Relaxed structures from a DFT study of Ti substituting for Si at the metastable form of the coincidence interface of C54 TiSi2(001) with N-terminated TiN(111)

They can include metastable forms and reference structures, such as a clean host or a free molecule. Learned potentials proposed many of the starting structures, and made any amorphous part.

A slab (N76Si79Ti98), relaxed in r2SCAN with the first 59 atoms held:
253
Lattice="11.873 4.1324 0 2.3153 12.3972 0 0 0 33.23" pbc="T T F"
Ti 6.681 12.847 12.448
Ti 1.513 0.639 12.522
Ti 5.979 2.877 12.541
Ti 7.616 5.262 12.514
Ti 4.733 5.464 12.549
Ti 12.098 7.407 12.549
Ti 9.21 7.651 12.517
Ti 6.356 7.856 12.505
Ti 3.435 8.077 12.505
Ti 7.928 10.238 12.548
Ti 5.11 10.427 12.481
Ti 3.102 3.053 12.57
Ti 10.534 5.026 12.566
Ti 1.791 5.681 12.616
Ti 10.799 10.035 12.579
Ti 2.23 10.663 12.608
Ti 12.423 12.433 12.615
Ti 9.538 12.677 12.582
Ti 11.206 15.053 12.567
N 4.486 2.087 13.59
N 1.609 2.26 13.645
N 10.602 6.675 13.614
N 7.726 6.929 13.596
N 1.984 7.333 13.628
N 6.113 4.529 13.705
N 6.452 9.472 13.668
N 5.291 12.108 13.702
N 9.004 4.4 13.827
N 9.258 9.31 13.815
N 3.703 9.65 13.781
N 10.833 11.763 13.75
N 7.948 11.984 13.769
N 2.391 12.278 13.806
N 9.711 14.342 13.759
N 12.093 9.033 13.856
N 12.606 14.183 13.867
N 3.217 4.712 14.22
N 4.814 7.095 14.188
Si 4.128 8.533 15.147
Ti 4.155 11.219 15.131
Si 6.618 12.36 15.052
Ti 9.077 11.016 15.167
Si 8.97 5.514 15.3
Ti 6.744 7.011 15.324
Ti 11.276 15.274 15.314
Si 1.839 1.852 15.378
Ti 4.311 2.91 15.352
Si 6.627 4.293 15.409
Si 4.253 5.746 15.351
Ti 11.431 7.12 15.373
Si 9.136 8.355 15.383
Si 6.536 9.832 15.397
Si 11.361 12.067 15.446
Si 13.204 13.62 15.448
Si 9.004 14.188 15.393
Si 11.645 4.557 15.455
Ti 1.834 7.019 15.526
Si 11.561 9.672 15.485
Si 1.997 4.238 15.583
N 4.492 2.131 6.512
N 1.606 2.35 6.519
N 8.991 4.295 6.523
N 6.107 4.516 6.523
N 3.222 4.738 6.53
N 10.604 6.695 6.522
N 7.722 6.906 6.512
N 4.834 7.121 6.518
N 1.954 7.342 6.543
N 12.217 9.093 6.538
N 9.342 9.304 6.518
N 6.455 9.517 6.503
N 3.566 9.732 6.517
N 10.96 11.694 6.539
N 8.079 11.915 6.509
N 5.188 12.133 6.5
N 2.306 12.348 6.519
N 12.568 14.083 6.536
N 9.697 14.304 6.526
Ti 2.987 1.401 7.331
Ti 11.981 5.747 7.349
Ti 9.1 5.964 7.343
Ti 6.218 6.186 7.342
Ti 7.836 8.576 7.332
Ti 4.951 8.792 7.333
Ti 9.45 10.969 7.347
Ti 6.569 11.188 7.317
Ti 3.688 11.401 7.332
Ti 8.185 13.583 7.337
Ti 7.484 3.575 7.351
Ti 4.6 3.795 7.351
Ti 1.721 4.011 7.361
Ti 3.334 6.402 7.363
Ti 10.717 8.356 7.354
Ti 2.071 9.008 7.37
Ti 12.329 10.752 7.383
Ti 11.067 13.358 7.368
Ti 12.682 15.75 7.355
N 1.493 0.676 8.874
N 5.998 2.849 8.876
N 3.105 3.077 8.881
N 10.494 5.024 8.886
N 7.62 5.236 8.88
N 4.72 5.457 8.894
N 1.838 5.677 8.906
N 12.101 7.426 8.885
N 9.222 7.636 8.881
N 6.335 7.842 8.867
N 3.453 8.063 8.886
N 10.834 10.031 8.91
N 7.962 10.245 8.867
N 5.07 10.464 8.858
N 2.19 10.673 8.89
N 12.447 12.419 8.912
N 9.579 12.639 8.891
N 6.693 12.863 8.865
N 11.2 15.027 8.9
Ti 4.495 2.157 10.019
Ti 1.605 2.348 10.042
Ti 9 4.295 10.035
Ti 10.609 6.686 10.037
Ti 7.711 6.893 10.024
Ti 4.83 7.116 10.024
Ti 9.339 9.3 10.03
Ti 6.451 9.513 10.016
Ti 3.571 9.724 10.036
Ti 8.079 11.912 10.008
Ti 5.183 12.124 9.985
Ti 9.697 14.315 10.037
Ti 6.108 4.52 10.07
Ti 3.227 4.74 10.069
Ti 1.955 7.326 10.096
Ti 12.222 9.089 10.065
Ti 10.96 11.697 10.091
Ti 2.311 12.333 10.059
Ti 12.584 14.076 10.069
N 6.578 11.177 11.228
N 2.993 1.411 11.26
N 7.504 3.576 11.299
N 4.599 3.806 11.309
N 1.728 4.014 11.32
N 12.001 5.738 11.29
N 9.12 5.966 11.294
N 6.206 6.177 11.291
N 3.331 6.391 11.328
N 10.719 8.376 11.299
N 7.827 8.577 11.267
N 4.96 8.772 11.256
N 2.068 9.005 11.328
N 9.433 10.984 11.322
N 3.706 11.385 11.295
N 11.063 13.375 11.332
N 8.192 13.595 11.263
N 12.706 15.745 11.328
N 12.322 10.753 11.353
Ti 3.025 9.066 17.39
Ti 7.82 9.079 17.427
Si 7.785 11.816 17.428
Ti 5.473 13.248 17.378
Ti 10.166 13.2 17.446
Si 7.784 3.534 17.55
Ti 10.211 4.947 17.459
Ti 5.46 4.984 17.479
Si 7.913 6.368 17.539
Si 5.431 7.717 17.479
Si 10.211 10.444 17.536
Si 5.455 10.584 17.471
Si 2.996 11.777 17.463
Si 12.57 14.665 17.539
Si 5.509 2.233 17.584
Si 0.783 2.273 17.605
Si 3.119 3.591 17.594
Si 3.151 6.335 17.563
Si 10.19 7.66 17.577
Ti 12.631 9.1 17.645
Si 12.509 11.775 17.712
Ti 0.734 0.784 19.631
Si 3.132 2.178 19.638
Si 10.284 6.318 19.641
Si 5.522 6.37 19.61
Si 3.022 7.735 19.629
Si 7.835 7.707 19.604
Ti 5.442 9.118 19.582
Si 3.1 10.477 19.603
Si 7.875 10.5 19.582
Si 5.375 11.854 19.608
Si 0.685 3.544 19.709
Si 5.445 3.559 19.664
Si 10.169 3.585 19.665
Ti 3.104 4.972 19.705
Ti 7.86 4.952 19.665
Ti 10.205 9.09 19.686
Si 10.148 11.813 19.669
Ti 7.802 13.206 19.669
Ti 12.551 13.252 19.725
Si 10.226 14.605 19.676
Si 12.608 10.486 19.776
Ti 4.266 7.013 21.707
Ti 9.062 7.057 21.733
Si 6.665 8.403 21.683
Si 4.242 9.798 21.721
Ti 6.632 11.145 21.716
Si 4.23 1.559 21.822
Ti 1.937 2.904 21.769
Ti 6.659 2.892 21.82
Si 4.327 4.264 21.833
Si 9.049 4.25 21.811
Si 6.638 5.632 21.769
Si 11.508 5.612 21.797
Si 11.435 8.493 21.811
Si 4.262 12.563 21.835
Si 9.041 12.556 21.845
Ti 13.732 15.272 21.761
Si 1.891 5.62 21.881
Si 1.888 8.397 21.881
Si 8.981 9.774 21.853
Ti 11.36 11.168 21.88
Si 11.304 13.877 21.921
Si 4.223 8.39 23.717
Si 4.333 5.705 23.832
Si 9.217 5.706 23.8
Ti 11.355 7.098 23.834
Si 6.794 9.683 23.809
Si 6.476 12.517 23.815
Si 11.561 4.279 23.917
Ti 6.613 7.072 23.867
Si 8.923 8.408 23.89
Si 13.623 14.009 23.923
Si 1.838 4.204 23.954
Si 6.691 4.359 23.953
Ti 4.279 11.023 23.988
Si 8.771 13.884 23.96
Ti 1.902 1.474 24.142
Ti 4.361 3.02 24.109
Ti 1.942 7.005 24.074
Si 11.537 9.719 24.078
Ti 8.864 11.176 24.072
Si 11.455 12.349 24.107
Ti 11.419 15.39 24.087
Si 3.059 8.953 25.703
Si 10.268 8.631 25.758
Si 5.546 8.76 25.756
Si 9.845 12.857 25.848
Si 3.085 5.09 25.888
Si 8.097 5.259 25.862
Ti 10.698 5.597 25.858
Si 6.66 10.917 25.864
Ti 5.597 5.576 25.958
Ti 7.166 13.386 26.027
Ti 12.381 13.59 26.065
Si 2.499 2.758 26.197
Ti 7.012 2.932 26.171
Si 9.48 3.54 26.75
Si 4.675 3.413 26.899

A slab (N76Si80Ti97, net moment 0.6 μB), relaxed in r2SCAN with the first 59 atoms held:
253
Lattice="11.873 4.1324 0 2.3153 12.3972 0 0 0 33.23" pbc="T T F"
Ti 6.681 12.847 12.448
Ti 1.513 0.639 12.522
Ti 5.979 2.877 12.541
Ti 7.616 5.262 12.514
Ti 4.733 5.464 12.549
Ti 12.098 7.407 12.549
Ti 9.21 7.651 12.517
Ti 6.356 7.856 12.505
Ti 3.435 8.077 12.505
Ti 7.928 10.238 12.548
Ti 5.11 10.427 12.481
Ti 3.102 3.053 12.57
Ti 10.534 5.026 12.566
Ti 1.791 5.681 12.616
Ti 10.799 10.035 12.579
Ti 2.23 10.663 12.608
Ti 12.423 12.433 12.615
Ti 9.538 12.677 12.582
Ti 11.206 15.053 12.567
N 4.486 2.087 13.59
N 1.609 2.26 13.645
N 10.602 6.675 13.614
N 7.726 6.929 13.596
N 1.984 7.333 13.628
N 6.113 4.529 13.705
N 6.452 9.472 13.668
N 5.291 12.108 13.702
N 9.004 4.4 13.827
N 9.258 9.31 13.815
N 3.703 9.65 13.781
N 10.833 11.763 13.75
N 7.948 11.984 13.769
N 2.391 12.278 13.806
N 9.711 14.342 13.759
N 12.093 9.033 13.856
N 12.606 14.183 13.867
N 3.217 4.712 14.22
N 4.814 7.095 14.188
Si 4.128 8.533 15.147
Ti 4.155 11.219 15.131
Si 6.618 12.36 15.052
Ti 9.077 11.016 15.167
Si 8.97 5.514 15.3
Ti 6.744 7.011 15.324
Ti 11.276 15.274 15.314
Si 1.839 1.852 15.378
Ti 4.311 2.91 15.352
Si 6.627 4.293 15.409
Si 4.253 5.746 15.351
Ti 11.431 7.12 15.373
Si 9.136 8.355 15.383
Si 6.536 9.832 15.397
Si 11.361 12.067 15.446
Si 13.204 13.62 15.448
Si 9.004 14.188 15.393
Si 11.645 4.557 15.455
Ti 1.834 7.019 15.526
Si 11.561 9.672 15.485
Si 1.997 4.238 15.583
N 4.492 2.131 6.512
N 1.606 2.35 6.52
N 8.991 4.295 6.523
N 6.107 4.516 6.523
N 3.222 4.738 6.53
N 10.604 6.695 6.522
N 7.722 6.906 6.512
N 4.834 7.121 6.518
N 1.954 7.342 6.543
N 12.217 9.093 6.538
N 9.342 9.304 6.518
N 6.456 9.517 6.503
N 3.566 9.732 6.517
N 10.96 11.694 6.539
N 8.079 11.915 6.509
N 5.188 12.133 6.5
N 2.306 12.348 6.519
N 12.568 14.083 6.536
N 9.697 14.304 6.526
Ti 2.987 1.401 7.331
Ti 11.981 5.747 7.349
Ti 9.1 5.964 7.343
Ti 6.218 6.186 7.342
Ti 7.836 8.576 7.332
Ti 4.951 8.792 7.333
Ti 9.45 10.969 7.347
Ti 6.569 11.188 7.317
Ti 3.688 11.401 7.332
Ti 8.185 13.583 7.337
Ti 7.484 3.576 7.351
Ti 4.6 3.795 7.351
Ti 1.721 4.011 7.361
Ti 3.334 6.402 7.363
Ti 10.717 8.356 7.354
Ti 2.071 9.008 7.37
Ti 12.33 10.752 7.383
Ti 11.067 13.358 7.368
Ti 12.682 15.75 7.355
N 1.493 0.676 8.874
N 5.998 2.849 8.876
N 3.105 3.077 8.881
N 10.495 5.024 8.886
N 7.62 5.236 8.88
N 4.72 5.457 8.894
N 1.838 5.677 8.906
N 12.101 7.426 8.885
N 9.222 7.636 8.881
N 6.335 7.842 8.867
N 3.453 8.063 8.886
N 10.834 10.031 8.91
N 7.962 10.245 8.868
N 5.07 10.464 8.858
N 2.19 10.673 8.89
N 12.447 12.419 8.912
N 9.58 12.639 8.891
N 6.693 12.863 8.865
N 11.2 15.027 8.9
Ti 4.495 2.157 10.019
Ti 1.605 2.348 10.042
Ti 9 4.295 10.035
Ti 10.61 6.686 10.038
Ti 7.711 6.893 10.024
Ti 4.83 7.116 10.024
Ti 9.339 9.3 10.03
Ti 6.451 9.513 10.016
Ti 3.571 9.724 10.036
Ti 8.079 11.912 10.008
Ti 5.182 12.124 9.986
Ti 9.697 14.315 10.037
Ti 6.108 4.52 10.07
Ti 3.227 4.74 10.069
Ti 1.956 7.326 10.096
Ti 12.222 9.089 10.064
Ti 10.96 11.697 10.091
Ti 2.311 12.333 10.059
Ti 12.584 14.077 10.069
N 6.578 11.177 11.228
N 2.993 1.411 11.26
N 7.504 3.576 11.299
N 4.599 3.806 11.309
N 1.728 4.014 11.32
N 12.001 5.738 11.29
N 9.12 5.966 11.294
N 6.206 6.177 11.291
N 3.331 6.391 11.328
N 10.719 8.375 11.298
N 7.827 8.576 11.267
N 4.96 8.772 11.256
N 2.068 9.005 11.328
N 9.433 10.984 11.322
N 3.706 11.385 11.295
N 11.063 13.375 11.332
N 8.192 13.595 11.264
N 12.706 15.745 11.328
N 12.322 10.753 11.353
Ti 3.024 9.066 17.387
Ti 7.819 9.079 17.428
Si 7.784 11.811 17.427
Ti 5.474 13.248 17.373
Ti 10.164 13.197 17.446
Ti 10.213 4.949 17.462
Ti 5.46 4.985 17.48
Si 7.912 6.367 17.542
Si 5.429 7.714 17.484
Si 10.211 10.442 17.539
Si 5.454 10.576 17.469
Si 2.999 11.777 17.466
Si 12.572 14.668 17.536
Si 5.508 2.237 17.58
Si 0.782 2.275 17.61
Si 7.786 3.535 17.551
Si 3.118 3.587 17.594
Si 3.149 6.334 17.562
Si 10.188 7.67 17.574
Ti 12.63 9.096 17.646
Si 12.509 11.776 17.702
Ti 0.733 0.79 19.633
Si 3.137 2.186 19.643
Si 10.262 6.33 19.636
Si 5.521 6.367 19.618
Si 3.02 7.734 19.625
Si 7.827 7.707 19.607
Ti 5.439 9.11 19.59
Si 3.108 10.474 19.604
Si 7.871 10.502 19.591
Si 5.401 11.844 19.59
Si 0.692 3.549 19.722
Si 5.448 3.562 19.662
Si 10.169 3.582 19.666
Ti 7.855 4.947 19.673
Ti 3.107 4.973 19.697
Ti 10.201 9.088 19.694
Si 10.142 11.811 19.671
Ti 7.815 13.206 19.656
Ti 12.55 13.253 19.712
Si 10.227 14.6 19.669
Si 12.589 10.489 19.76
Ti 4.261 7.012 21.712
Ti 9.043 7.047 21.738
Si 6.663 8.387 21.693
Si 4.247 9.783 21.741
Ti 6.624 11.161 21.739
Si 4.263 1.52 21.802
Ti 1.923 2.871 21.81
Ti 6.665 2.892 21.809
Si 4.3 4.235 21.83
Si 9.062 4.258 21.829
Si 6.627 5.616 21.786
Si 11.408 5.625 21.751
Si 1.892 5.679 21.822
Si 11.408 8.479 21.827
Si 4.303 12.54 21.759
Ti 13.771 15.303 21.76
Si 1.893 8.425 21.861
Si 8.97 9.77 21.857
Ti 11.36 11.166 21.876
Si 9.033 12.558 21.855
Si 11.317 13.883 21.907
Si 4.259 8.368 23.731
Si 4.329 5.668 23.824
Si 9.215 5.716 23.83
Ti 11.426 7.066 23.841
Si 6.82 9.657 23.802
Si 1.777 4.348 23.852
Si 11.57 4.337 23.883
Ti 6.618 7.038 23.903
Si 8.946 8.391 23.902
Si 6.507 12.548 23.863
Si 13.65 14.058 23.919
Si 1.969 1.416 23.985
Si 6.649 4.304 23.966
Ti 1.946 7.05 24.04
Ti 4.29 11.105 23.96
Si 8.831 13.922 23.972
Ti 4.27 2.929 24.078
Si 11.517 9.738 24.105
Ti 8.893 11.175 24.088
Si 11.488 12.411 24.069
Ti 11.386 15.36 24.105
Si 3.096 8.989 25.68
Si 2.989 5.01 25.793
Si 10.291 8.596 25.769
Si 5.56 8.723 25.759
Si 6.647 10.893 25.822
Si 8.038 5.257 25.86
Ti 10.693 5.525 25.866
Si 9.986 12.878 25.859
Si 2.191 2.729 26.028
Ti 5.507 5.439 25.972
Ti 7.463 13.215 26.062
Ti 12.434 13.637 26.069
Ti 6.927 2.936 26.219
Si 4.486 3.224 26.799
Si 9.407 3.555 26.782
